Relaxed structures from a DFT study of an adlayer of Cp on Hf/N-terminated HfN(100)

They can include metastable forms and reference structures, such as a clean host or a free molecule. Learned potentials proposed many of the starting structures, and made any amorphous part.

A slab (C5H5Hf40N40), relaxed in rev-vdW-DF2 with the first 40 atoms held:
90
Lattice="10.1277 0 0 0 10.1277 0 0 0 25" pbc="T T F"
N 0.01 0 6
Hf 5.074 0 6
N 3.048 1.013 6
Hf 8.112 1.013 6
Hf 1.023 2.026 6
N 6.087 2.026 6
Hf 4.061 3.038 6
N 9.125 3.038 6
N 2.035 4.051 6
Hf 7.099 4.051 6
Hf 0.01 5.064 6
N 5.074 5.064 6
Hf 3.048 6.077 6
N 8.112 6.077 6
N 1.023 7.089 6
Hf 6.087 7.089 6
N 4.061 8.102 6
Hf 9.125 8.102 6
Hf 2.035 9.115 6
N 7.099 9.115 6
Hf 0.01 0 8.265
N 5.074 0 8.265
Hf 3.048 1.013 8.265
N 8.112 1.013 8.265
N 1.023 2.026 8.265
Hf 6.087 2.026 8.265
N 4.061 3.038 8.265
Hf 9.125 3.038 8.265
Hf 2.035 4.051 8.265
N 7.099 4.051 8.265
N 0.01 5.064 8.265
Hf 5.074 5.064 8.265
N 3.048 6.077 8.265
Hf 8.112 6.077 8.265
Hf 1.023 7.089 8.265
N 6.087 7.089 8.265
Hf 4.061 8.102 8.265
N 9.125 8.102 8.265
N 2.035 9.115 8.265
Hf 7.099 9.115 8.265
Hf 8.112 1.013 10.534
Hf 1.023 2.028 10.534
Hf 4.062 3.044 10.534
Hf 7.097 4.052 10.534
Hf 0.015 5.064 10.534
Hf 3.048 6.079 10.482
Hf 6.08 7.092 10.533
Hf 9.128 8.101 10.534
Hf 2.034 9.109 10.532
Hf 5.072 10.124 10.534
N 3.048 1.012 10.566
N 6.083 2.027 10.56
N 9.127 3.043 10.558
N 2.037 4.053 10.573
N 5.072 5.067 10.573
N 8.111 6.077 10.566
N 1.024 7.088 10.573
N 4.058 8.101 10.574
N 7.097 9.112 10.561
N 0.013 10.126 10.559
N 3.047 6.072 12.642
Hf 3.047 1.014 12.717
Hf 6.089 2.034 12.716
Hf 9.131 3.036 12.714
Hf 8.111 6.077 12.718
Hf 7.092 9.119 12.716
Hf 0.006 10.122 12.714
N 4.063 3.029 12.832
Hf 2.048 4.079 12.759
Hf 5.045 5.077 12.76
N 10.126 5.064 12.829
Hf 1.05 7.075 12.769
N 6.095 7.093 12.831
Hf 4.047 8.073 12.77
N 2.033 9.126 12.829
N 8.111 1.013 12.856
N 1.024 2.028 12.859
N 7.096 4.055 12.858
N 9.129 8.101 12.857
N 5.07 10.124 12.857
C 2.084 6.864 15.346
C 3.464 7.232 15.338
C 3.336 4.936 15.429
C 2.012 5.445 15.403
C 4.233 6.036 15.39
H 1.099 4.865 15.543
H 5.313 5.99 15.547
H 1.253 7.551 15.531
H 3.844 8.24 15.537
H 3.616 3.891 15.566

A slab (C5H5Hf40N40), relaxed in rev-vdW-DF2 with the first 40 atoms held:
90
Lattice="10.1277 0 0 0 10.1277 0 0 0 25" pbc="T T F"
N 0.01 0 6
Hf 5.074 0 6
N 3.048 1.013 6
Hf 8.112 1.013 6
Hf 1.023 2.026 6
N 6.087 2.026 6
Hf 4.061 3.038 6
N 9.125 3.038 6
N 2.035 4.051 6
Hf 7.099 4.051 6
Hf 0.01 5.064 6
N 5.074 5.064 6
Hf 3.048 6.077 6
N 8.112 6.077 6
N 1.023 7.089 6
Hf 6.087 7.089 6
N 4.061 8.102 6
Hf 9.125 8.102 6
Hf 2.035 9.115 6
N 7.099 9.115 6
Hf 0.01 0 8.265
N 5.074 0 8.265
Hf 3.048 1.013 8.265
N 8.112 1.013 8.265
N 1.023 2.026 8.265
Hf 6.087 2.026 8.265
N 4.061 3.038 8.265
Hf 9.125 3.038 8.265
Hf 2.035 4.051 8.265
N 7.099 4.051 8.265
N 0.01 5.064 8.265
Hf 5.074 5.064 8.265
N 3.048 6.077 8.265
Hf 8.112 6.077 8.265
Hf 1.023 7.089 8.265
N 6.087 7.089 8.265
Hf 4.061 8.102 8.265
N 9.125 8.102 8.265
N 2.035 9.115 8.265
Hf 7.099 9.115 8.265
Hf 5.073 0 10.525
Hf 8.146 0.993 10.527
Hf 1.002 1.99 10.526
Hf 4.052 3.04 10.529
Hf 7.097 4.042 10.53
Hf 0.009 5.063 10.525
N 5.074 5.063 10.539
Hf 3.051 6.085 10.529
Hf 6.095 7.086 10.53
Hf 9.144 8.136 10.528
Hf 2.001 9.135 10.527
N 0.009 -0.001 10.616
N 3.049 1.015 10.56
N 6.093 2.018 10.565
N 9.123 3.039 10.561
N 2.028 4.043 10.563
N 8.12 6.083 10.564
N 1.024 7.089 10.559
N 4.053 8.11 10.562
N 7.099 9.114 10.559
Hf 3.022 1.007 12.712
Hf 6.068 2.037 12.708
Hf 9.131 3.014 12.712
Hf 2.046 4.067 12.706
Hf 5.073 5.065 12.701
Hf 8.101 6.058 12.708
Hf 1.021 7.106 12.706
Hf 4.078 8.091 12.706
Hf 7.114 9.117 12.706
N 5.073 0 12.847
N 8.111 1.013 12.775
N 1.025 2.028 12.765
N 0.011 5.063 12.847
N 9.124 8.103 12.783
N 2.036 9.113 12.772
N 4.056 3.033 12.856
N 7.104 4.045 12.855
N 3.043 6.081 12.857
N 6.092 7.095 12.857
Hf 0.012 0.003 13.315
C 1.103 0.527 15.477
H 2.082 1.005 15.529
C 9.968 1.202 15.488
H 9.825 2.282 15.536
C 8.95 0.213 15.592
H 7.88 0.405 15.625
H 1.598 8.472 15.605
C 9.571 9.072 15.645
C 0.844 9.256 15.572
H 9.057 8.114 15.684

A slab (C5H5Hf40N40), relaxed in rev-vdW-DF2 with the first 40 atoms held:
90
Lattice="10.1277 0 0 0 10.1277 0 0 0 25" pbc="T T F"
N 0.01 0 6
Hf 5.074 0 6
N 3.048 1.013 6
Hf 8.112 1.013 6
Hf 1.023 2.026 6
N 6.087 2.026 6
Hf 4.061 3.038 6
N 9.125 3.038 6
N 2.035 4.051 6
Hf 7.099 4.051 6
Hf 0.01 5.064 6
N 5.074 5.064 6
Hf 3.048 6.077 6
N 8.112 6.077 6
N 1.023 7.089 6
Hf 6.087 7.089 6
N 4.061 8.102 6
Hf 9.125 8.102 6
Hf 2.035 9.115 6
N 7.099 9.115 6
Hf 0.01 0 8.265
N 5.074 0 8.265
Hf 3.048 1.013 8.265
N 8.112 1.013 8.265
N 1.023 2.026 8.265
Hf 6.087 2.026 8.265
N 4.061 3.038 8.265
Hf 9.125 3.038 8.265
Hf 2.035 4.051 8.265
N 7.099 4.051 8.265
N 0.01 5.064 8.265
Hf 5.074 5.064 8.265
N 3.048 6.077 8.265
Hf 8.112 6.077 8.265
Hf 1.023 7.089 8.265
N 6.087 7.089 8.265
Hf 4.061 8.102 8.265
N 9.125 8.102 8.265
N 2.035 9.115 8.265
Hf 7.099 9.115 8.265
Hf 5.074 0.006 10.533
Hf 8.11 1.013 10.534
Hf 1.029 2.024 10.533
Hf 4.06 3.037 10.482
Hf 7.094 4.051 10.534
Hf 0.013 5.063 10.534
Hf 3.046 6.071 10.534
Hf 6.086 7.087 10.533
Hf 9.125 8.102 10.534
Hf 2.036 9.118 10.534
N 0.012 0.004 10.56
N 3.05 1.014 10.573
N 6.084 2.027 10.573
N 9.126 3.038 10.566
N 2.037 4.048 10.574
N 5.071 5.062 10.572
N 8.11 6.072 10.559
N 1.026 7.088 10.561
N 4.061 8.102 10.566
N 7.095 9.117 10.558
N 4.064 3.042 12.642
Hf 9.124 3.038 12.718
Hf 8.104 6.079 12.715
Hf 1.019 7.081 12.717
Hf 4.061 8.101 12.718
Hf 7.102 9.121 12.714
Hf 0.015 10.124 12.715
Hf 3.062 1.041 12.772
N 1.012 2.022 12.828
Hf 6.059 2.039 12.763
Hf 2.064 4.038 12.766
N 7.109 4.052 12.832
Hf 5.061 5.036 12.757
N 3.045 6.086 12.831
N 5.075 10.117 12.829
N 8.108 1.013 12.858
N 0.013 5.06 12.858
N 6.084 7.087 12.858
N 9.125 8.101 12.856
N 2.038 9.119 12.857
C 3.464 1.943 15.329
C 4.876 2.137 15.371
C 2.847 3.229 15.36
C 5.126 3.534 15.426
C 3.876 4.207 15.419
H 2.952 0.996 15.534
H 5.613 1.346 15.532
H 1.783 3.409 15.534
H 6.103 3.998 15.564
H 3.724 5.277 15.561

A slab (C10H10Hf40N40), relaxed in rev-vdW-DF2 with the first 40 atoms held:
100
Lattice="10.1277 0 0 0 10.1277 0 0 0 25" pbc="T T F"
N 0.01 0 6
Hf 5.074 0 6
N 3.048 1.013 6
Hf 8.112 1.013 6
Hf 1.023 2.026 6
N 6.087 2.026 6
Hf 4.061 3.038 6
N 9.125 3.038 6
N 2.035 4.051 6
Hf 7.099 4.051 6
Hf 0.01 5.064 6
N 5.074 5.064 6
Hf 3.048 6.077 6
N 8.112 6.077 6
N 1.023 7.089 6
Hf 6.087 7.089 6
N 4.061 8.102 6
Hf 9.125 8.102 6
Hf 2.035 9.115 6
N 7.099 9.115 6
Hf 0.01 0 8.265
N 5.074 0 8.265
Hf 3.048 1.013 8.265
N 8.112 1.013 8.265
N 1.023 2.026 8.265
Hf 6.087 2.026 8.265
N 4.061 3.038 8.265
Hf 9.125 3.038 8.265
Hf 2.035 4.051 8.265
N 7.099 4.051 8.265
N 0.01 5.064 8.265
Hf 5.074 5.064 8.265
N 3.048 6.077 8.265
Hf 8.112 6.077 8.265
Hf 1.023 7.089 8.265
N 6.087 7.089 8.265
Hf 4.061 8.102 8.265
N 9.125 8.102 8.265
N 2.035 9.115 8.265
Hf 7.099 9.115 8.265
Hf 5.08 0.005 10.535
Hf 8.107 1.007 10.534
Hf 1.028 2.017 10.535
Hf 4.061 3.036 10.487
Hf 7.095 4.055 10.535
Hf 0.017 5.068 10.536
Hf 3.042 6.072 10.536
Hf 6.092 7.085 10.535
Hf 9.126 8.104 10.486
Hf 2.031 9.123 10.535
N 0.007 0 10.58
N 3.052 1.012 10.58
N 6.088 2.027 10.579
N 9.126 3.037 10.578
N 2.035 4.047 10.579
N 5.072 5.064 10.577
N 8.115 6.076 10.577
N 1.024 7.093 10.579
N 4.061 8.103 10.578
N 7.099 9.113 10.579
N 4.061 3.043 12.645
N 9.127 8.097 12.645
Hf 9.124 3.038 12.72
Hf 4.063 8.101 12.72
Hf 3.055 1.042 12.775
N 8.105 1.024 12.834
N 1.011 2.017 12.837
Hf 6.059 2.034 12.77
Hf 2.063 4.047 12.763
N 7.111 4.055 12.837
Hf 5.068 5.037 12.759
N 0.016 5.051 12.839
N 3.043 6.089 12.839
Hf 8.119 6.102 12.759
Hf 0.996 7.094 12.764
N 6.076 7.085 12.838
N 2.049 9.123 12.835
Hf 7.128 9.106 12.77
Hf 0.005 10.098 12.776
N 5.082 10.116 12.834
C 3.637 1.872 15.343
C 9.53 9.289 15.343
C 5.015 2.247 15.355
C 2.862 3.066 15.395
C 5.081 3.666 15.414
C 3.754 4.17 15.437
C 9.487 6.989 15.438
C 8.144 7.45 15.412
C 0.215 8.12 15.397
C 8.165 8.87 15.353
H 9.876 0.18 15.546
H 3.261 0.864 15.548
H 5.85 1.566 15.544
H 1.296 8.113 15.547
H 7.31 9.525 15.546
H 1.782 3.107 15.551
H 5.992 4.249 15.556
H 3.468 5.212 15.574
H 9.805 5.955 15.574
H 7.252 6.839 15.559

A slab (C10H10Hf40N40), relaxed in rev-vdW-DF2 with the first 40 atoms held:
100
Lattice="10.1277 0 0 0 10.1277 0 0 0 25" pbc="T T F"
N 0.01 0 6
Hf 5.074 0 6
N 3.048 1.013 6
Hf 8.112 1.013 6
Hf 1.023 2.026 6
N 6.087 2.026 6
Hf 4.061 3.038 6
N 9.125 3.038 6
N 2.035 4.051 6
Hf 7.099 4.051 6
Hf 0.01 5.064 6
N 5.074 5.064 6
Hf 3.048 6.077 6
N 8.112 6.077 6
N 1.023 7.089 6
Hf 6.087 7.089 6
N 4.061 8.102 6
Hf 9.125 8.102 6
Hf 2.035 9.115 6
N 7.099 9.115 6
Hf 0.01 0 8.265
N 5.074 0 8.265
Hf 3.048 1.013 8.265
N 8.112 1.013 8.265
N 1.023 2.026 8.265
Hf 6.087 2.026 8.265
N 4.061 3.038 8.265
Hf 9.125 3.038 8.265
Hf 2.035 4.051 8.265
N 7.099 4.051 8.265
N 0.01 5.064 8.265
Hf 5.074 5.064 8.265
N 3.048 6.077 8.265
Hf 8.112 6.077 8.265
Hf 1.023 7.089 8.265
N 6.087 7.089 8.265
Hf 4.061 8.102 8.265
N 9.125 8.102 8.265
N 2.035 9.115 8.265
Hf 7.099 9.115 8.265
Hf 5.079 0.004 10.535
Hf 8.105 1.008 10.536
Hf 1.029 2.02 10.534
Hf 4.06 3.037 10.486
Hf 7.096 4.058 10.536
Hf 0.015 5.068 10.535
Hf 3.041 6.071 10.536
Hf 6.093 7.083 10.534
Hf 9.124 8.1 10.487
Hf 2.032 9.121 10.536
N 0.007 0 10.579
N 3.05 1.012 10.579
N 6.087 2.028 10.58
N 9.126 3.038 10.578
N 2.034 4.048 10.578
N 5.071 5.064 10.579
N 8.114 6.075 10.579
N 1.023 7.091 10.58
N 4.062 8.102 10.578
N 7.098 9.112 10.578
N 4.065 3.041 12.645
N 9.129 8.105 12.645
Hf 9.125 3.037 12.72
Hf 4.061 8.101 12.72
Hf 3.054 1.04 12.772
N 8.105 1.022 12.838
N 1.01 2.019 12.836
Hf 6.06 2.031 12.765
Hf 2.065 4.044 12.769
N 7.111 4.058 12.837
N 0.015 5.049 12.836
Hf 5.067 5.036 12.762
N 3.04 6.087 12.836
Hf 8.118 6.104 12.775
Hf 0.996 7.095 12.767
N 6.074 7.083 12.836
N 2.047 9.122 12.837
Hf 7.128 9.108 12.767
Hf 0.003 10.1 12.76
N 5.078 10.114 12.838
C 3.399 2.006 15.346
C 8.509 7.019 15.34
C 4.818 2.119 15.395
C 2.856 3.325 15.356
C 5.148 3.499 15.434
C 3.941 4.244 15.412
C 9.925 7.183 15.384
C 7.92 8.319 15.366
C 0.077 8.574 15.434
C 8.971 9.275 15.422
H 1.805 3.568 15.544
H 0.518 6.378 15.546
H 6.861 8.522 15.545
H 8.841 0.221 15.564
H 2.83 1.093 15.55
H 5.51 1.288 15.554
H 6.149 3.908 15.57
H 3.849 5.321 15.553
H 7.978 6.085 15.55
H 1.064 9.017 15.571

A slab (C10H10Hf40N40), relaxed in rev-vdW-DF2 with the first 40 atoms held:
100
Lattice="10.1277 0 0 0 10.1277 0 0 0 25" pbc="T T F"
N 0.01 0 6
Hf 5.074 0 6
N 3.048 1.013 6
Hf 8.112 1.013 6
Hf 1.023 2.026 6
N 6.087 2.026 6
Hf 4.061 3.038 6
N 9.125 3.038 6
N 2.035 4.051 6
Hf 7.099 4.051 6
Hf 0.01 5.064 6
N 5.074 5.064 6
Hf 3.048 6.077 6
N 8.112 6.077 6
N 1.023 7.089 6
Hf 6.087 7.089 6
N 4.061 8.102 6
Hf 9.125 8.102 6
Hf 2.035 9.115 6
N 7.099 9.115 6
Hf 0.01 0 8.265
N 5.074 0 8.265
Hf 3.048 1.013 8.265
N 8.112 1.013 8.265
N 1.023 2.026 8.265
Hf 6.087 2.026 8.265
N 4.061 3.038 8.265
Hf 9.125 3.038 8.265
Hf 2.035 4.051 8.265
N 7.099 4.051 8.265
N 0.01 5.064 8.265
Hf 5.074 5.064 8.265
N 3.048 6.077 8.265
Hf 8.112 6.077 8.265
Hf 1.023 7.089 8.265
N 6.087 7.089 8.265
Hf 4.061 8.102 8.265
N 9.125 8.102 8.265
N 2.035 9.115 8.265
Hf 7.099 9.115 8.265
Hf 5.081 0.004 10.536
Hf 8.105 1.007 10.535
Hf 1.027 2.021 10.536
Hf 4.061 3.039 10.487
Hf 7.094 4.059 10.535
Hf 0.015 5.068 10.536
Hf 3.043 6.07 10.534
Hf 6.092 7.083 10.535
Hf 9.122 8.102 10.487
Hf 2.031 9.121 10.536
N 0.007 0.001 10.577
N 3.051 1.012 10.579
N 6.087 2.029 10.58
N 9.124 3.038 10.578
N 2.034 4.049 10.578
N 5.071 5.065 10.579
N 8.114 6.076 10.58
N 1.023 7.091 10.578
N 4.062 8.101 10.578
N 7.098 9.111 10.58
N 4.061 3.033 12.645
N 9.129 8.102 12.645
Hf 9.125 3.039 12.72
Hf 4.059 8.101 12.72
Hf 3.053 1.039 12.762
N 8.105 1.025 12.837
N 1.009 2.021 12.838
Hf 6.058 2.031 12.765
Hf 2.062 4.043 12.769
N 7.11 4.06 12.836
Hf 5.066 5.034 12.773
N 0.016 5.052 12.836
N 3.043 6.088 12.835
Hf 8.118 6.104 12.774
Hf 0.995 7.097 12.76
N 6.072 7.082 12.834
N 2.046 9.12 12.839
Hf 7.128 9.11 12.774
Hf 0.004 10.1 12.761
N 5.081 10.114 12.838
C 4.478 4.208 15.343
C 7.942 8.499 15.343
C 4.393 1.909 15.438
C 3.059 2.393 15.413
C 5.27 3.025 15.396
C 3.106 3.814 15.355
C 8.349 7.13 15.352
C 9.769 7.098 15.413
C 0.114 8.436 15.439
C 9.117 9.302 15.399
H 9.133 0.255 15.55
H 6.351 2.997 15.55
H 2.263 4.485 15.544
H 4.838 5.222 15.547
H 7.687 6.279 15.544
H 6.925 8.851 15.545
H 4.692 0.87 15.575
H 2.157 1.797 15.559
H 0.245 6.201 15.561
H 1.151 8.744 15.577

A slab (C10H10Hf40N40), relaxed in rev-vdW-DF2 with the first 40 atoms held:
100
Lattice="10.1277 0 0 0 10.1277 0 0 0 25" pbc="T T F"
N 0.01 0 6
Hf 5.074 0 6
N 3.048 1.013 6
Hf 8.112 1.013 6
Hf 1.023 2.026 6
N 6.087 2.026 6
Hf 4.061 3.038 6
N 9.125 3.038 6
N 2.035 4.051 6
Hf 7.099 4.051 6
Hf 0.01 5.064 6
N 5.074 5.064 6
Hf 3.048 6.077 6
N 8.112 6.077 6
N 1.023 7.089 6
Hf 6.087 7.089 6
N 4.061 8.102 6
Hf 9.125 8.102 6
Hf 2.035 9.115 6
N 7.099 9.115 6
Hf 0.01 0 8.265
N 5.074 0 8.265
Hf 3.048 1.013 8.265
N 8.112 1.013 8.265
N 1.023 2.026 8.265
Hf 6.087 2.026 8.265
N 4.061 3.038 8.265
Hf 9.125 3.038 8.265
Hf 2.035 4.051 8.265
N 7.099 4.051 8.265
N 0.01 5.064 8.265
Hf 5.074 5.064 8.265
N 3.048 6.077 8.265
Hf 8.112 6.077 8.265
Hf 1.023 7.089 8.265
N 6.087 7.089 8.265
Hf 4.061 8.102 8.265
N 9.125 8.102 8.265
N 2.035 9.115 8.265
Hf 7.099 9.115 8.265
Hf 5.079 0.005 10.535
Hf 8.107 1.007 10.535
Hf 1.028 2.018 10.535
Hf 4.059 3.037 10.487
Hf 7.095 4.056 10.536
Hf 0.017 5.068 10.536
Hf 3.041 6.072 10.536
Hf 6.091 7.085 10.535
Hf 9.125 8.104 10.486
Hf 2.03 9.123 10.535
N 0.007 0.001 10.58
N 3.05 1.012 10.58
N 6.087 2.027 10.579
N 9.126 3.038 10.578
N 2.034 4.048 10.579
N 5.071 5.065 10.577
N 8.114 6.076 10.578
N 1.023 7.093 10.579
N 4.06 8.103 10.578
N 7.098 9.114 10.578
N 4.063 3.043 12.645
N 9.126 8.097 12.645
Hf 9.123 3.038 12.72
Hf 4.062 8.102 12.72
Hf 3.054 1.042 12.777
N 8.105 1.024 12.835
N 1.009 2.017 12.834
Hf 6.059 2.034 12.765
Hf 2.063 4.047 12.768
N 7.11 4.056 12.839
Hf 5.067 5.038 12.758
N 0.016 5.05 12.838
N 3.042 6.09 12.838
Hf 8.118 6.103 12.76
Hf 0.995 7.094 12.765
N 6.075 7.086 12.839
N 2.048 9.125 12.835
Hf 7.127 9.107 12.769
Hf 0.003 10.098 12.774
N 5.08 10.117 12.836
C 3.49 1.931 15.339
C 9.53 9.28 15.345
C 4.894 2.173 15.378
C 2.831 3.196 15.371
C 5.098 3.578 15.431
C 3.826 4.208 15.427
C 9.5 6.979 15.435
C 8.155 7.432 15.411
C 0.221 8.116 15.396
C 8.168 8.853 15.356
H 9.868 0.173 15.548
H 5.658 1.41 15.55
H 1.761 3.341 15.54
H 1.303 8.114 15.546
H 7.309 9.504 15.549
H 3.011 0.969 15.552
H 6.059 4.073 15.571
H 3.638 5.274 15.563
H 9.824 5.947 15.57
H 7.266 6.816 15.56

A slab (C15H15Hf40N40), relaxed in rev-vdW-DF2 with the first 40 atoms held:
110
Lattice="10.1277 0 0 0 10.1277 0 0 0 25" pbc="T T F"
N 0.01 0 6
Hf 5.074 0 6
N 3.048 1.013 6
Hf 8.112 1.013 6
Hf 1.023 2.026 6
N 6.087 2.026 6
Hf 4.061 3.038 6
N 9.125 3.038 6
N 2.035 4.051 6
Hf 7.099 4.051 6
Hf 0.01 5.064 6
N 5.074 5.064 6
Hf 3.048 6.077 6
N 8.112 6.077 6
N 1.023 7.089 6
Hf 6.087 7.089 6
N 4.061 8.102 6
Hf 9.125 8.102 6
Hf 2.035 9.115 6
N 7.099 9.115 6
Hf 0.01 0 8.265
N 5.074 0 8.265
Hf 3.048 1.013 8.265
N 8.112 1.013 8.265
N 1.023 2.026 8.265
Hf 6.087 2.026 8.265
N 4.061 3.038 8.265
Hf 9.125 3.038 8.265
Hf 2.035 4.051 8.265
N 7.099 4.051 8.265
N 0.01 5.064 8.265
Hf 5.074 5.064 8.265
N 3.048 6.077 8.265
Hf 8.112 6.077 8.265
Hf 1.023 7.089 8.265
N 6.087 7.089 8.265
Hf 4.061 8.102 8.265
N 9.125 8.102 8.265
N 2.035 9.115 8.265
Hf 7.099 9.115 8.265
Hf 5.071 -0.001 10.482
Hf 8.117 1.014 10.535
Hf 1.033 2.028 10.54
Hf 4.057 3.048 10.525
Hf 7.09 4.059 10.543
Hf 0.023 5.059 10.536
Hf 3.051 6.073 10.521
Hf 6.082 7.074 10.536
Hf 9.125 8.097 10.48
Hf 2.034 9.114 10.516
N 3.05 1.012 10.579
N 6.083 2.025 10.584
N 9.126 3.041 10.579
N 2.041 4.053 10.596
N 5.07 5.062 10.591
N 8.116 6.076 10.587
N 1.026 7.09 10.58
N 4.059 8.104 10.594
N 7.098 9.111 10.59
N 0.012 10.122 10.584
N 9.115 8.1 12.644
N 5.084 0.003 12.656
N 4.071 3.011 12.735
Hf 9.124 3.031 12.726
Hf 3.06 0.99 12.789
Hf 6.081 1.987 12.75
Hf 2.061 4.067 12.821
N 0.025 5.047 12.812
Hf 5.065 5.078 12.834
N 3.035 6.116 12.775
Hf 8.125 6.106 12.772
Hf 1.005 7.098 12.786
N 6.08 7.088 12.842
Hf 4.076 8.13 12.79
N 2.029 9.115 12.758
Hf 7.102 9.109 12.766
Hf 10.118 10.095 12.771
N 8.114 1.009 12.851
N 1.036 2.018 12.868
N 7.099 4.044 12.873
H 2.761 3.129 15.111
H 5.315 4.057 15.11
C 0.484 7.641 15.235
C 3.483 0.458 15.273
C 3.055 4.164 15.304
C 4.419 4.675 15.254
C 9.537 6.715 15.339
C 10.055 8.957 15.343
C 3.967 9.23 15.288
H 9.639 5.634 15.415
H 1.533 7.38 15.392
H 3.349 8.339 15.415
H 2.451 0.752 15.484
C 4.613 1.3 15.473
C 8.334 7.44 15.48
C 8.659 8.824 15.497
C 5.365 9.27 15.473
H 0.502 9.866 15.545
C 5.765 0.502 15.566
H 5.995 8.399 15.615
H 4.575 2.36 15.685
H 7.362 6.993 15.683
H 7.984 9.639 15.726
H 6.755 0.89 15.803
C 2.316 5.032 16.126
C 4.444 5.841 16.059
H 5.329 6.433 16.283
H 1.272 4.902 16.402
C 3.159 6.073 16.57
H 2.871 6.892 17.227

A slab (C15H15Hf40N40), relaxed in rev-vdW-DF2 with the first 40 atoms held:
110
Lattice="10.1277 0 0 0 10.1277 0 0 0 25" pbc="T T F"
N 0.01 0 6
Hf 5.074 0 6
N 3.048 1.013 6
Hf 8.112 1.013 6
Hf 1.023 2.026 6
N 6.087 2.026 6
Hf 4.061 3.038 6
N 9.125 3.038 6
N 2.035 4.051 6
Hf 7.099 4.051 6
Hf 0.01 5.064 6
N 5.074 5.064 6
Hf 3.048 6.077 6
N 8.112 6.077 6
N 1.023 7.089 6
Hf 6.087 7.089 6
N 4.061 8.102 6
Hf 9.125 8.102 6
Hf 2.035 9.115 6
N 7.099 9.115 6
Hf 0.01 0 8.265
N 5.074 0 8.265
Hf 3.048 1.013 8.265
N 8.112 1.013 8.265
N 1.023 2.026 8.265
Hf 6.087 2.026 8.265
N 4.061 3.038 8.265
Hf 9.125 3.038 8.265
Hf 2.035 4.051 8.265
N 7.099 4.051 8.265
N 0.01 5.064 8.265
Hf 5.074 5.064 8.265
N 3.048 6.077 8.265
Hf 8.112 6.077 8.265
Hf 1.023 7.089 8.265
N 6.087 7.089 8.265
Hf 4.061 8.102 8.265
N 9.125 8.102 8.265
N 2.035 9.115 8.265
Hf 7.099 9.115 8.265
Hf 8.119 1.014 10.533
Hf 1.034 2.029 10.541
Hf 4.055 3.047 10.523
Hf 7.091 4.06 10.542
Hf 0.025 5.06 10.538
Hf 3.052 6.073 10.525
Hf 6.08 7.074 10.537
Hf 9.126 8.1 10.481
Hf 2.034 9.115 10.512
Hf 5.07 10.125 10.485
N 3.049 1.012 10.576
N 6.083 2.025 10.581
N 9.126 3.042 10.579
N 2.042 4.054 10.598
N 5.07 5.061 10.595
N 8.117 6.077 10.584
N 1.026 7.091 10.58
N 4.059 8.102 10.595
N 7.098 9.111 10.59
N 0.014 10.124 10.581
N 9.113 8.107 12.65
N 5.085 -0.001 12.67
Hf 6.083 1.988 12.739
N 4.074 3.003 12.728
Hf 9.126 3.035 12.727
N 2.03 9.115 12.731
Hf 3.063 0.988 12.793
N 8.112 1.014 12.842
Hf 2.061 4.068 12.828
N 0.021 5.056 12.835
Hf 5.068 5.074 12.838
N 3.038 6.114 12.785
Hf 8.124 6.102 12.758
Hf 1.001 7.101 12.786
N 6.085 7.085 12.846
Hf 4.075 8.129 12.795
Hf 7.106 9.109 12.765
Hf 10.12 10.101 12.777
N 1.037 2.02 12.867
N 7.1 4.044 12.868
H 2.771 3.073 15.089
H 5.329 3.94 15.099
C 0.434 7.58 15.227
C 3.463 0.577 15.274
C 3.074 4.105 15.28
C 4.451 4.573 15.261
H 2.89 8.524 15.335
C 0.24 8.999 15.288
C 3.67 9.28 15.275
C 9.286 6.972 15.413
H 1.387 7.067 15.389
H 1.032 9.738 15.403
H 2.514 1.058 15.53
C 4.741 1.172 15.527
C 5.038 9.036 15.475
C 8.996 9.245 15.484
C 5.7 0.155 15.629
H 9.116 5.904 15.57
H 5.462 8.046 15.584
C 8.324 7.994 15.558
H 8.572 0.103 15.656
H 4.896 2.217 15.78
H 7.282 7.84 15.814
H 6.738 0.304 15.905
C 2.344 4.999 16.087
C 4.502 5.728 16.074
H 1.285 4.908 16.328
H 5.416 6.254 16.345
C 3.211 6.011 16.55
H 2.937 6.848 17.191
